Relaxed point defects in SbSe2 (C2/m)

Each is one defect in a periodic cell, named by the atoms that it adds and removes. Nearby atoms may have rearranged, and its site needn't be the most stable one. Unless it was free, the lattice is the bulk crystal's, which may come from another functional.

One Sb vacancy (Sb15Se32, charge -1), loosely relaxed in r2SCAN+rVV10:
47
Lattice="8.1592 -6.0896 0.0819 -1.0075 2.0299 -9.9513 8.1592 10.1493 0.0819" pbc="T T T"
Se 6.119 6.179 -9.251
Se 6.105 10.217 -9.275
Se 6.108 -1.937 -9.246
Se 6.121 2.085 -9.246
Sb 1.499 1.984 -9.133
Sb 9.661 4.018 -9.05
Sb 9.67 8.075 -9.082
Sb 9.653 -0.083 -9.042
Se 3.388 -0.087 -8.391
Se 3.399 4.003 -8.356
Se 11.55 2.003 -8.287
Se 11.518 6.041 -8.291
Se 8.135 -1.974 -6.427
Se 8.091 2.089 -6.366
Se 8.114 6.092 -6.38
Se 8.095 10.131 -6.428
Sb 6.16 -0.218 -5.838
Sb 6.175 8.282 -5.812
Sb 6.159 4.061 -5.726
Se 2.512 2.143 -5.496
Se 10.766 8.178 -5.367
Se 10.729 0.058 -5.341
Se 10.794 4.04 -5.25
Se 4.748 -2.202 -4.531
Se 4.623 1.978 -4.415
Se 4.673 6.146 -4.353
Sb 0.943 0.155 -4.15
Se 12.906 4.058 -4.23
Sb 9.02 -2.079 -4.006
Sb 9.194 2.034 -4.013
Sb 9.205 6.192 -4.016
Se 7.27 -4.069 -3.409
Se 7.147 -0.03 -3.417
Se 7.26 4.116 -3.367
Se 7.269 8.18 -3.423
Se 3.725 0.057 -1.497
Se 3.724 4.078 -1.491
Se 11.891 6.145 -1.454
Se 11.879 2.095 -1.419
Sb 5.629 -2.002 -0.743
Sb 5.59 2.081 -0.73
Sb 13.74 4.103 -0.659
Sb 5.606 6.138 -0.724
Se 9.146 3.964 -0.553
Se 9.151 8.075 -0.558
Se 9.173 -4.146 -0.489
Se 9.153 -0.117 -0.541

One Sb vacancy (Sb15Se32, charge -3), loosely relaxed in r2SCAN+rVV10:
47
Lattice="8.1592 -6.0896 0.0819 -1.0075 2.0299 -9.9513 8.1592 10.1493 0.0819" pbc="T T T"
Se 6.11 2.115 -9.276
Se 6.104 6.199 -9.309
Se 6.113 10.177 -9.302
Se 6.129 -1.909 -9.235
Sb 1.544 1.913 -9.058
Sb 9.687 -0.137 -8.954
Sb 9.686 3.965 -8.966
Sb 9.718 8.044 -9.006
Se 3.461 -0.168 -8.409
Se 3.452 3.963 -8.384
Se 11.617 1.99 -8.322
Se 11.57 6.026 -8.286
Se 8.132 -2.021 -6.381
Se 8.068 2.037 -6.422
Se 8.075 6.062 -6.442
Se 7.969 10.195 -6.422
Sb 6.055 -0.447 -5.732
Sb 6.122 3.93 -5.676
Sb 6.114 8.229 -5.723
Se 10.768 0.265 -5.46
Se 2.488 2.286 -5.495
Se 10.699 8.377 -5.43
Se 10.794 4.237 -5.346
Se 4.713 -2.553 -4.736
Se 4.574 1.855 -4.399
Se 4.649 6.019 -4.366
Sb 0.841 0.342 -4.164
Se 12.819 3.842 -4.158
Sb 9.258 6.363 -4.163
Sb 9.269 2.191 -4.146
Sb 9.054 -1.918 -3.96
Se 7.158 0.08 -3.406
Se 7.268 4.142 -3.368
Se 7.264 8.243 -3.38
Se 7.26 -3.785 -3.263
Se 3.714 0.038 -1.456
Se 11.849 2.119 -1.374
Se 3.701 4.08 -1.447
Se 11.905 6.121 -1.421
Sb 5.668 -2.048 -0.81
Sb 5.601 2.065 -0.796
Sb 5.606 6.13 -0.806
Sb 13.743 4.072 -0.682
Se 9.191 -0.162 -0.483
Se 9.177 3.906 -0.523
Se 9.193 8.065 -0.526
Se 9.234 -4.203 -0.402

One Sb vacancy (Sb15Se32, charge -2, atomic moments summing to 0.7 μB), loosely relaxed in r2SCAN+rVV10:
47
Lattice="8.1592 -6.0896 0.0819 -1.0075 2.0299 -9.9513 8.1592 10.1493 0.0819" pbc="T T T"
Se 6.11 2.114 -9.259
Se 6.101 6.189 -9.286
Se 6.107 10.182 -9.282
Se 6.117 -1.925 -9.224
Sb 1.526 1.946 -9.075
Sb 9.661 -0.108 -8.993
Sb 9.676 3.999 -9.01
Sb 9.682 8.061 -9.041
Se 3.428 -0.137 -8.397
Se 3.427 3.985 -8.379
Se 11.578 2.006 -8.306
Se 11.542 6.029 -8.295
Se 8.137 -2.003 -6.381
Se 8.084 2.081 -6.391
Se 8.084 6.068 -6.43
Se 8.018 10.213 -6.424
Sb 6.09 -0.369 -5.78
Sb 6.171 8.289 -5.768
Sb 6.16 3.995 -5.7
Se 2.498 2.235 -5.478
Se 10.743 0.144 -5.384
Se 10.707 8.311 -5.432
Se 10.804 4.11 -5.305
Se 4.734 -2.487 -4.79
Se 4.6 1.893 -4.396
Se 4.667 6.11 -4.357
Sb 0.893 0.271 -4.157
Se 12.889 3.971 -4.21
Sb 9.211 2.113 -4.065
Sb 9.243 6.294 -4.122
Sb 9.028 -1.993 -3.952
Se 7.144 0.025 -3.404
Se 7.276 4.142 -3.366
Se 7.284 8.2 -3.402
Se 7.273 -3.924 -3.291
Se 3.712 0.038 -1.467
Se 3.702 4.078 -1.466
Se 11.863 2.113 -1.401
Se 11.908 6.135 -1.422
Sb 5.673 -2.023 -0.756
Sb 5.579 2.065 -0.784
Sb 5.617 6.132 -0.758
Sb 13.733 4.079 -0.684
Se 9.167 -0.152 -0.512
Se 9.156 3.945 -0.539
Se 9.174 8.075 -0.532
Se 9.208 -4.186 -0.419

One Se vacancy (Sb16Se31, charge +2), relaxed in r2SCAN+rVV10:
47
Lattice="8.1592 -6.0896 0.0819 -1.0075 2.0299 -9.9513 8.1592 10.1493 0.0819" pbc="T T T"
Se 6.068 2.172 -9.206
Se 6.051 6.148 -9.226
Se 6.126 -1.949 -9.136
Sb 9.583 -0.089 -9.063
Sb 1.502 2.052 -9.096
Sb 9.53 3.933 -9.051
Sb 9.545 8.214 -9.063
Se 6.054 10.135 -9.13
Se 3.345 0.026 -8.357
Se 3.335 4.067 -8.379
Se 11.436 1.989 -8.291
Se 11.533 6.079 -8.143
Sb 13.963 6.019 -6.648
Se 8.088 10.172 -6.353
Se 8.116 -2.155 -6.292
Se 8.21 2.093 -6.318
Se 8.1 6.044 -6.324
Sb 6.26 -0.068 -5.871
Sb 6.249 8.095 -5.783
Sb 6.162 3.967 -5.701
Se 2.638 2.127 -5.499
Se 10.724 8.242 -5.395
Se 10.761 4.05 -5.34
Se 10.759 -0.064 -5.233
Se 4.808 -2.21 -4.738
Se 13.003 4.315 -4.622
Se 4.718 1.823 -4.375
Se 4.727 6.006 -4.263
Sb 1.183 -0.02 -4.161
Sb 9.336 -1.973 -4.012
Sb 9.213 6.024 -3.965
Sb 9.2 2.044 -3.898
Se 7.273 0.001 -3.442
Se 7.328 8.155 -3.405
Se 7.309 4.063 -3.341
Se 3.709 -0.012 -1.479
Se 3.658 4.132 -1.505
Se 11.887 6.113 -1.372
Se 11.877 2.156 -1.347
Sb 5.542 -1.932 -0.717
Sb 5.652 2.109 -0.69
Sb 5.472 6.069 -0.735
Se 9.085 -4.108 -0.543
Se 9.098 0.019 -0.513
Se 9.103 4.053 -0.501
Sb 13.712 4.125 -0.527
Se 9.084 8.08 -0.434

One Se vacancy (Sb16Se31, charge -2), relaxed in r2SCAN+rVV10:
47
Lattice="8.1592 -6.0896 0.0819 -1.0075 2.0299 -9.9513 8.1592 10.1493 0.0819" pbc="T T T"
Se 6.004 10.308 -9.371
Se 6.034 -1.973 -9.268
Se 6.036 6.303 -9.263
Sb 1.423 1.98 -9.224
Se 6.038 2.294 -9.18
Sb 9.541 -0.076 -9.119
Sb 9.543 8.118 -9.067
Sb 9.605 4.048 -8.982
Se 3.281 3.981 -8.452
Se 3.189 -0.017 -8.324
Se 11.469 1.985 -8.311
Se 11.508 6.153 -8.331
Se 8.093 9.813 -6.82
Se 8.247 -2.133 -6.41
Se 8.136 1.983 -6.43
Se 8.092 5.992 -6.366
Sb 6.205 7.944 -5.961
Sb 6.179 3.822 -5.726
Se 2.625 2.153 -5.547
Se 10.758 4.459 -5.456
Sb 14.505 5.757 -5.453
Sb 6.149 -0.5 -5.439
Se 10.849 -0.037 -5.318
Se 10.786 8.465 -4.807
Sb 0.665 0.204 -4.395
Se 4.653 1.736 -4.357
Se 12.818 3.89 -4.348
Se 4.783 5.917 -4.296
Sb 9.427 -1.921 -4.112
Sb 9.226 2.293 -4.098
Sb 9.396 6.478 -4.039
Se 5.656 -2.552 -3.766
Se 7.156 8.28 -3.532
Se 7.277 4.007 -3.392
Se 7.505 0.206 -3.333
Se 3.672 0.087 -1.569
Se 3.602 4.169 -1.546
Se 11.797 6.303 -1.459
Se 11.765 2.158 -1.397
Sb 5.514 2.039 -0.805
Sb 5.501 -2.024 -0.678
Sb 13.64 4.113 -0.717
Sb 5.536 6.169 -0.743
Se 9.046 8.047 -0.664
Se 9.028 -4.024 -0.641
Se 9.072 3.934 -0.533
Se 9.09 0.001 -0.439

One Se vacancy (Sb16Se31, charge -4), loosely relaxed in r2SCAN+rVV10:
47
Lattice="8.1592 -6.0896 0.0819 -1.0075 2.0299 -9.9513 8.1592 10.1493 0.0819" pbc="T T T"
Se 6.04 10.236 -9.459
Se 6.073 6.286 -9.343
Se 6.059 -2.012 -9.231
Se 6.048 2.283 -9.182
Sb 1.526 2.052 -9.078
Sb 9.675 4.062 -9.071
Sb 9.578 8.173 -9.095
Sb 9.607 -0.007 -8.988
Se 3.412 3.941 -8.387
Se 11.538 6.065 -8.381
Se 3.194 -0.099 -8.273
Se 11.583 2.042 -8.345
Se 8.084 9.718 -6.895
Se 8.049 -1.993 -6.371
Se 7.983 1.913 -6.358
Se 8.138 5.93 -6.384
Sb 6.176 0.015 -6.304
Sb 6.22 7.824 -5.881
Sb 5.942 3.853 -5.672
Se 2.273 2.408 -5.646
Se 10.795 4.341 -5.443
Se 10.599 0.35 -5.311
Sb 14.529 5.788 -5.332
Se 11.053 8.334 -4.854
Se 4.412 1.71 -4.721
Sb 0.73 0.246 -4.583
Se 4.531 5.898 -4.36
Se 12.852 3.807 -4.33
Sb 9.533 6.432 -4.139
Sb 8.877 -1.666 -3.877
Sb 8.969 2.202 -3.768
Se 7.24 8.21 -3.529
Se 7.176 0.311 -3.281
Se 7.017 4.087 -3.335
Se 6.7 -3.244 -3.073
Se 3.701 0.072 -1.506
Se 11.796 2.152 -1.478
Se 3.6 4.123 -1.467
Se 11.921 6.294 -1.481
Sb 5.53 6.149 -0.861
Sb 5.586 2.06 -0.792
Sb 13.712 4.182 -0.77
Sb 5.539 -1.977 -0.677
Se 9.107 3.906 -0.616
Se 9.143 8.081 -0.638
Se 9.134 -4.054 -0.473
Se 9.14 -0.154 -0.446

One Se vacancy (Sb16Se31, charge -1, atomic moments summing to 0.5 μB), loosely relaxed in r2SCAN+rVV10:
47
Lattice="8.1592 -6.0896 0.0819 -1.0075 2.0299 -9.9513 8.1592 10.1493 0.0819" pbc="T T T"
Se 6.003 10.299 -9.358
Se 6.046 -1.982 -9.251
Sb 1.429 2.003 -9.223
Se 6.043 2.219 -9.193
Se 6.045 6.283 -9.233
Sb 9.538 -0.083 -9.127
Sb 9.553 8.104 -9.085
Sb 9.607 4.034 -8.989
Se 3.284 3.993 -8.438
Se 3.208 0 -8.346
Se 11.469 1.983 -8.299
Se 11.495 6.156 -8.323
Se 8.068 9.898 -6.758
Se 8.249 -2.181 -6.432
Se 8.152 1.981 -6.426
Se 8.117 6.047 -6.339
Sb 6.166 7.95 -5.912
Sb 6.195 3.833 -5.727
Sb 14.331 5.872 -5.719
Se 2.656 2.11 -5.555
Sb 6.223 -0.427 -5.534
Se 10.762 4.521 -5.405
Se 10.831 -0.079 -5.324
Se 10.78 8.544 -4.626
Sb 0.731 0.148 -4.408
Se 4.696 1.74 -4.371
Se 12.832 3.948 -4.347
Se 4.771 5.918 -4.304
Sb 9.444 -1.983 -4.117
Sb 9.217 2.251 -4.075
Se 5.543 -2.546 -3.958
Sb 9.324 6.447 -3.981
Se 7.124 8.281 -3.494
Se 7.287 3.997 -3.383
Se 7.511 0.149 -3.346
Se 3.697 0.076 -1.557
Se 3.626 4.141 -1.541
Se 11.804 6.266 -1.459
Se 11.782 2.146 -1.387
Sb 5.519 2.038 -0.782
Sb 5.528 -2.034 -0.67
Sb 13.639 4.12 -0.707
Sb 5.551 6.156 -0.719
Se 9.025 -4.023 -0.642
Se 9.044 8.062 -0.646
Se 9.098 0.004 -0.453
Se 9.078 3.95 -0.515

One interstitial Sb atom (Sb17Se32, charge +1), loosely relaxed in r2SCAN+rVV10:
49
Lattice="8.1592 -6.0896 0.0819 -1.0075 2.0299 -9.9513 8.1592 10.1493 0.0819" pbc="T T T"
Se 6.104 -1.919 -9.309
Se 6.183 10.211 -9.279
Se 6.11 2.083 -9.156
Se 6.125 6.151 -9.17
Sb 9.684 0.146 -8.89
Sb 9.727 4.052 -8.901
Sb 9.737 7.948 -8.898
Se 3.364 0.056 -8.355
Se 3.374 4.062 -8.304
Se 11.806 6.096 -8.281
Se 11.654 2.009 -8.195
Sb 1.621 2.046 -8.02
Se 8.003 -1.963 -6.372
Se 8.124 6.086 -6.391
Se 8.064 10.043 -6.448
Se 8.08 1.986 -6.311
Sb 6.187 4.041 -5.716
Sb 6.116 8.005 -5.748
Sb 14.263 6.02 -5.648
Sb 6.133 0.036 -5.548
Se 10.706 4.153 -5.386
Se 10.765 8.182 -5.397
Se 10.722 0.08 -5.344
Se 2.718 2.027 -5.325
Se 4.664 -2.196 -4.304
Se 12.807 3.94 -4.278
Se 4.66 5.989 -4.312
Se 4.81 2.183 -4.163
Sb 1.018 -0.005 -4.13
Sb 9.193 -1.991 -4.014
Sb 9.259 2.121 -3.983
Sb 9.235 6.178 -4.037
Se 7.285 -4.063 -3.397
Se 7.255 8.162 -3.394
Se 7.319 4.133 -3.343
Se 7.352 -0.02 -3.248
Se 3.841 0.091 -1.775
Se 3.742 4.131 -1.352
Se 11.891 2.075 -1.301
Se 11.884 6.124 -1.319
Sb 5.536 -1.906 -0.752
Sb 1.442 0.045 -0.793
Se 9.009 -3.311 -0.659
Sb 5.609 2.123 -0.676
Sb 13.822 4.162 -0.732
Sb 5.636 6.196 -0.664
Se 9.08 7.425 -0.591
Se 9.212 3.912 -0.381
Se 9.21 0.15 -0.345

One interstitial Sb atom (Sb17Se32, charge +3), relaxed in r2SCAN+rVV10:
49
Lattice="8.1592 -6.0896 0.0819 -1.0075 2.0299 -9.9513 8.1592 10.1493 0.0819" pbc="T T T"
Se 6.246 6.542 -9.429
Se 5.997 -1.986 -9.218
Sb 9.318 -0.156 -9.197
Sb 1.245 1.643 -9.176
Se 5.979 2.153 -9.205
Se 5.997 10.24 -9.247
Sb 9.546 3.98 -8.967
Sb 9.719 7.915 -9.033
Se 3.26 3.833 -8.456
Se 3.245 -0.154 -8.377
Se 11.507 1.907 -8.304
Se 11.509 5.991 -8.268
Sb 4.567 5.803 -7.369
Se 8.128 10.116 -6.399
Se 8.126 -2.007 -6.321
Se 8.073 2.07 -6.345
Se 8.117 6.009 -6.322
Sb 6.162 -0.06 -5.687
Sb 14.301 6.045 -5.703
Sb 6.251 8.139 -5.658
Se 2.609 2.16 -5.42
Sb 6.273 3.998 -5.431
Se 10.808 4.126 -5.398
Se 10.775 8.229 -5.422
Se 10.916 -0.082 -5.227
Se 4.699 -2.148 -4.357
Se 12.892 4.019 -4.254
Se 4.659 1.876 -4.229
Sb 1.16 0.084 -4.147
Se 4.814 6.177 -4.065
Sb 9.272 2.088 -4.022
Sb 9.39 6.188 -4.05
Sb 9.125 -2.081 -3.912
Se 7.264 -4.042 -3.417
Se 7.27 0.055 -3.337
Se 7.4 8.148 -3.341
Se 7.53 4.007 -3.147
Se 3.604 0.01 -1.484
Se 3.566 4.06 -1.532
Se 11.74 2.074 -1.354
Se 11.838 6.141 -1.425
Sb 5.438 1.892 -0.88
Sb 5.363 6.091 -0.919
Sb 5.542 -2.097 -0.726
Se 9.177 3.643 -0.593
Sb 13.761 4.032 -0.625
Se 9.013 -4.209 -0.538
Se 9.028 -0.136 -0.467
Se 9.021 7.969 -0.545

One interstitial Sb atom (Sb17Se32, charge -1), loosely relaxed in r2SCAN+rVV10:
49
Lattice="8.1592 -6.0896 0.0819 -1.0075 2.0299 -9.9513 8.1592 10.1493 0.0819" pbc="T T T"
Se 6.263 -2.026 -9.453
Sb 1.721 1.876 -9.474
Se 6.157 2.013 -9.313
Se 6.217 10.184 -9.3
Se 6.172 6.098 -9.185
Sb 9.763 -0.195 -9.078
Sb 9.794 7.976 -9.066
Sb 9.745 3.908 -8.898
Se 3.577 -0.18 -8.498
Se 3.447 3.853 -8.499
Se 11.703 5.986 -8.29
Se 11.612 1.813 -8.204
Sb 7.835 -3.68 -7.208
Se 8.079 9.765 -6.503
Se 8.146 -1.163 -6.42
Se 8.155 6.05 -6.359
Se 7.918 2.189 -6.257
Se 1.967 2.201 -5.908
Sb 6.136 7.918 -5.767
Sb 5.954 4.127 -5.478
Se 10.778 8.389 -5.49
Sb 5.926 0.424 -5.435
Se 10.701 4.166 -5.35
Sb 13.712 5.861 -5.414
Se 10.835 0.021 -5.277
Se 4.626 -2.083 -4.32
Sb 0.995 0.188 -4.246
Sb 9.232 -1.896 -4.128
Se 4.586 2.322 -4.083
Se 12.627 3.498 -4.111
Se 4.685 6.131 -4.086
Sb 9.292 6.32 -4.037
Sb 9.143 2.218 -3.949
Se 7.168 -4.053 -3.467
Se 7.293 8.181 -3.414
Se 7.421 4.294 -3.26
Se 7.327 0.114 -3.249
Se 3.999 -0.021 -1.854
Se 3.826 4.047 -1.502
Se 11.957 6.03 -1.46
Se 11.882 1.97 -1.278
Sb 5.769 -2.026 -0.857
Sb 5.666 2.019 -0.915
Se 9.317 -4.202 -0.748
Sb 13.775 4.02 -0.726
Sb 5.712 6.041 -0.625
Se 9.211 7.798 -0.634
Se 9.279 -0.095 -0.463
Se 9.242 3.811 -0.415

One interstitial Sb atom (Sb17Se32, charge -3), loosely relaxed in r2SCAN+rVV10:
49
Lattice="8.1592 -6.0896 0.0819 -1.0075 2.0299 -9.9513 8.1592 10.1493 0.0819" pbc="T T T"
Sb 9.479 4.349 -9.414
Se 6.277 10.155 -9.431
Se 6.16 -2.011 -9.332
Sb 1.434 1.872 -9.259
Sb 9.57 8.112 -9.314
Se 6.191 2.241 -9.202
Se 5.815 6.206 -9.086
Sb 9.476 -0.262 -8.971
Se 3.366 -0.068 -8.384
Se 11.407 6.199 -8.424
Se 11.809 2.927 -8.318
Se 3.465 3.65 -8.295
Sb 3.718 6.515 -7.522
Se 8.044 10.014 -6.462
Se 8.052 5.97 -6.42
Se 8.063 1.87 -6.337
Se 8.142 -2.049 -6.238
Sb 6.226 -0.06 -5.912
Sb 6.176 3.752 -5.804
Sb 14.251 5.95 -5.81
Sb 6.096 7.834 -5.655
Se 10.695 8.097 -5.472
Se 2.46 2.321 -5.432
Se 10.589 3.869 -5.28
Se 10.553 0.097 -4.632
Se 4.655 -2.203 -4.506
Se 4.602 1.84 -4.454
Se 12.778 4.02 -4.392
Sb 0.978 0.052 -4.182
Se 4.803 5.828 -4.087
Sb 9.26 6.027 -4.094
Sb 9.042 -1.968 -3.735
Se 7.114 -4.224 -3.48
Sb 9.005 2.025 -3.394
Se 7.168 4.112 -3.4
Se 7.36 8.121 -3.383
Se 7.093 0.099 -3.224
Se 11.977 2.109 -1.585
Se 3.802 0.069 -1.537
Se 12.045 6.278 -1.532
Se 3.69 4.163 -1.298
Se 9.303 4.197 -0.959
Se 9.022 -4.47 -0.812
Sb 5.628 6.248 -0.821
Se 9.283 8.155 -0.812
Sb 5.646 -1.842 -0.696
Sb 13.796 4.227 -0.714
Sb 5.696 2.146 -0.631
Se 9.268 -0.231 -0.443

One interstitial Se atom (Sb16Se33, charge +2), loosely relaxed in r2SCAN+rVV10:
49
Lattice="8.1592 -6.0896 0.0819 -1.0075 2.0299 -9.9513 8.1592 10.1493 0.0819" pbc="T T T"
Se 6.388 6.027 -9.46
Se 6.324 2.103 -9.382
Se 6.146 -1.892 -9.295
Se 6.186 10.193 -9.284
Sb 9.667 -0.1 -9.086
Sb 1.487 1.93 -9.087
Sb 9.871 3.98 -9.018
Sb 9.764 8.046 -8.988
Se 3.372 3.969 -8.493
Se 3.468 -0.013 -8.409
Se 11.648 1.876 -8.328
Se 11.693 6.019 -8.275
Se 6.86 4.114 -8.106
Se 8.093 -2.006 -6.404
Se 8.032 10.121 -6.422
Se 8.009 2.025 -6.332
Se 8.002 6.118 -6.336
Sb 6.162 -0.08 -5.783
Sb 14.228 6.049 -5.669
Sb 6.105 8.129 -5.728
Se 2.5 2.183 -5.48
Se 10.687 0.077 -5.379
Se 10.636 4.16 -5.44
Se 10.67 8.236 -5.434
Sb 5.858 3.993 -5.243
Se 4.609 -2.102 -4.402
Se 4.521 1.779 -4.262
Se 12.74 4.073 -4.313
Sb 0.987 0.101 -4.152
Se 4.553 6.189 -4.205
Sb 9.152 -1.936 -4.011
Sb 9.185 2.103 -4.012
Sb 9.201 6.188 -4.029
Se 7.209 -4.009 -3.4
Se 7.214 0.058 -3.393
Se 7.237 8.182 -3.368
Se 7.329 4.102 -3.136
Se 3.616 -0.007 -1.52
Se 3.726 4.081 -1.542
Se 12.047 2.041 -1.438
Se 11.959 6.119 -1.405
Sb 5.341 1.994 -1.001
Sb 5.522 -2.107 -0.849
Sb 5.604 6.249 -0.803
Se 9.341 -0.061 -0.671
Se 9.503 4.037 -0.66
Se 9.191 -4.187 -0.558
Sb 13.97 4.132 -0.594
Se 9.246 7.934 -0.526

One interstitial Se atom (Sb16Se33, charge -2), relaxed in r2SCAN+rVV10:
49
Lattice="8.1592 -6.0896 0.0819 -1.0075 2.0299 -9.9513 8.1592 10.1493 0.0819" pbc="T T T"
Se 6.25 -2.01 -9.22
Se 6 6.52 -9.172
Se 6.037 10.201 -9.182
Sb 9.675 -0.289 -9.108
Sb 1.498 1.739 -9.133
Sb 9.086 3.871 -9.086
Sb 9.879 7.957 -8.787
Se 3.653 -0.154 -8.458
Se 6.451 3.057 -8.432
Se 11.409 1.842 -8.345
Se 3.311 3.99 -8.271
Se 11.647 6.032 -8.142
Se 8.153 -1.927 -6.401
Se 8.063 10.184 -6.362
Se 8.003 6.178 -6.338
Se 8.204 2.166 -6.215
Sb 6.155 0.075 -5.854
Sb 6.23 4.028 -5.759
Sb 14.32 6.167 -5.773
Sb 6.051 8.177 -5.567
Se 10.685 8.42 -5.492
Se 2.552 2.283 -5.429
Se 10.705 0.298 -5.253
Se 10.708 4.158 -5.321
Se 4.648 -1.957 -4.514
Se 4.647 1.908 -4.353
Se 12.823 4.278 -4.232
Se 4.645 6.128 -4.242
Sb 1.084 0.216 -4.123
Sb 9.149 -1.794 -3.956
Sb 9.146 6.203 -3.976
Sb 9.222 2.236 -3.806
Se 7.168 0.165 -3.464
Se 7.24 -3.9 -3.449
Se 7.308 8.275 -3.293
Se 7.319 4.312 -3.217
Se 3.784 3.933 -1.522
Se 3.759 -0.02 -1.441
Se 11.879 2.335 -1.356
Se 9.447 0.457 -1.284
Se 11.715 5.995 -1.327
Sb 5.405 -2.131 -1.015
Sb 5.263 6.206 -0.862
Se 8.219 -1.4 -0.591
Se 9.25 -4.516 -0.505
Sb 13.837 4.077 -0.508
Se 9.113 7.89 -0.395
Sb 5.952 2.233 -0.316
Se 9.121 4.087 -0.314

Sb in place of one Se atom (Sb17Se31, charge +1), relaxed in r2SCAN+rVV10:
48
Lattice="8.1592 -6.0896 0.0819 -1.0075 2.0299 -9.9513 8.1592 10.1493 0.0819" pbc="T T T"
Sb 1.526 2.006 -9.26
Se 6.179 -1.989 -9.22
Se 6.172 2.131 -9.24
Se 6.161 6.154 -9.226
Se 6.169 10.225 -9.235
Sb 9.701 -0.026 -9.08
Sb 9.697 4.014 -9.081
Sb 9.667 8.06 -9.086
Se 3.393 -0.02 -8.363
Se 3.407 3.965 -8.413
Se 11.551 1.97 -8.259
Se 11.551 6.07 -8.264
Se 8.119 1.95 -6.42
Se 8.112 6.142 -6.404
Se 8.053 -2.037 -6.287
Se 8.06 10.176 -6.302
Sb 6.229 4.015 -5.89
Sb 2.313 2.102 -5.846
Sb 6.123 8.075 -5.763
Sb 6.124 -0.006 -5.737
Sb 14.201 6.077 -5.668
Se 10.661 4.106 -5.415
Se 10.692 -0.149 -5.341
Se 10.643 8.294 -5.329
Se 4.59 2.092 -4.565
Se 4.599 -2.023 -4.358
Se 4.678 5.957 -4.414
Se 12.759 4.015 -4.311
Sb 0.917 0.091 -3.96
Sb 9.211 2.038 -4.043
Sb 9.177 6.122 -4.012
Sb 9.08 -2.061 -3.859
Se 7.279 4.046 -3.472
Se 7.206 0.087 -3.354
Se 7.189 8.071 -3.375
Se 7.1 -4.05 -3.346
Se 3.846 0.034 -1.568
Se 3.784 4.107 -1.499
Se 11.95 2.068 -1.412
Se 11.949 6.163 -1.402
Sb 5.677 2.064 -0.762
Sb 5.686 -1.986 -0.678
Sb 5.663 6.139 -0.674
Se 9.169 -4.092 -0.591
Sb 13.804 4.115 -0.6
Se 9.164 8.02 -0.592
Se 9.206 -0.072 -0.537
Se 9.185 3.999 -0.541

Sb in place of one Se atom (Sb17Se31, charge -1), loosely relaxed in r2SCAN+rVV10:
48
Lattice="8.1592 -6.0896 0.0819 -1.0075 2.0299 -9.9513 8.1592 10.1493 0.0819" pbc="T T T"
Se 6.155 -1.957 -9.272
Se 6.143 2.14 -9.291
Se 6.141 6.169 -9.271
Se 6.157 10.234 -9.274
Sb 1.56 1.981 -9.164
Sb 9.704 -0.064 -9.055
Sb 9.685 8.051 -9.064
Sb 9.707 3.985 -9.041
Se 3.426 -0.041 -8.411
Se 3.44 3.971 -8.431
Se 11.574 1.976 -8.29
Se 11.59 6.04 -8.298
Se 8.033 1.989 -6.377
Se 8.07 6.089 -6.391
Se 7.981 -2.015 -6.322
Se 8.014 10.059 -6.341
Sb 6.078 -0.02 -5.655
Sb 2.442 2.143 -5.734
Sb 6.073 4.011 -5.744
Sb 6.1 8.051 -5.72
Sb 14.257 6.026 -5.624
Se 10.622 0.009 -5.411
Se 10.667 4.14 -5.426
Se 10.69 8.247 -5.4
Se 4.643 2.061 -4.374
Se 4.556 5.974 -4.368
Se 4.61 -2.137 -4.333
Se 12.745 3.97 -4.279
Sb 1.13 0.139 -4.127
Sb 9.261 -2.023 -4.016
Sb 9.155 2.085 -4.026
Sb 9.158 6.186 -4.027
Se 7.215 -4.053 -3.368
Se 7.261 4.118 -3.41
Se 7.161 8.021 -3.365
Se 7.217 0.105 -3.333
Se 3.797 0.045 -1.539
Se 3.747 4.119 -1.498
Se 11.914 2.079 -1.403
Se 11.921 6.143 -1.413
Sb 5.668 -1.967 -0.758
Sb 5.648 2.088 -0.825
Sb 13.802 4.132 -0.663
Sb 5.652 6.173 -0.735
Se 9.2 -4.118 -0.557
Se 9.194 8.003 -0.564
Se 9.212 -0.089 -0.53
Se 9.194 3.977 -0.535

Se in place of one Sb atom (Sb15Se33, charge +1), relaxed in r2SCAN+rVV10:
48
Lattice="8.1592 -6.0896 0.0819 -1.0075 2.0299 -9.9513 8.1592 10.1493 0.0819" pbc="T T T"
Se 6.072 6.165 -9.259
Se 5.987 -1.997 -9.239
Sb 1.458 1.891 -9.231
Se 6.092 2.08 -9.249
Se 6.041 10.218 -9.25
Sb 9.713 0.038 -9.104
Sb 9.584 4.02 -9.104
Sb 9.578 7.988 -9.053
Se 3.263 0.076 -8.389
Se 3.326 4.008 -8.412
Se 11.486 1.916 -8.34
Se 11.488 6.035 -8.309
Se 8.111 1.972 -6.434
Se 8.09 6.131 -6.418
Se 8.016 -2.236 -6.29
Se 8.012 10.274 -6.294
Sb 6.177 -0.117 -5.769
Sb 6.14 3.984 -5.793
Sb 6.173 8.107 -5.74
Se 10.7 0.065 -5.449
Se 2.569 2.102 -5.438
Se 10.785 4.14 -5.415
Se 14.388 6.025 -5.409
Se 10.804 8.132 -5.415
Se 4.734 -2.175 -4.365
Se 4.703 1.936 -4.402
Se 4.648 5.977 -4.423
Se 12.868 4.12 -4.276
Sb 1.138 -0.011 -4.076
Sb 9.204 2.062 -4.066
Sb 9.23 6.108 -4.067
Sb 9.292 -1.939 -3.999
Se 7.28 0.033 -3.405
Se 7.272 4.089 -3.442
Se 7.282 8.136 -3.386
Se 7.539 -4.054 -2.988
Se 3.697 0.042 -1.565
Se 3.717 4.083 -1.553
Se 11.854 2.053 -1.439
Se 11.823 6.16 -1.39
Se 8.829 -4.078 -0.785
Sb 5.611 6.144 -0.776
Sb 5.569 -1.99 -0.713
Sb 5.583 2.055 -0.735
Sb 13.698 4.1 -0.666
Se 9.117 -0.016 -0.564
Se 9.125 4 -0.532
Se 9.076 7.97 -0.544
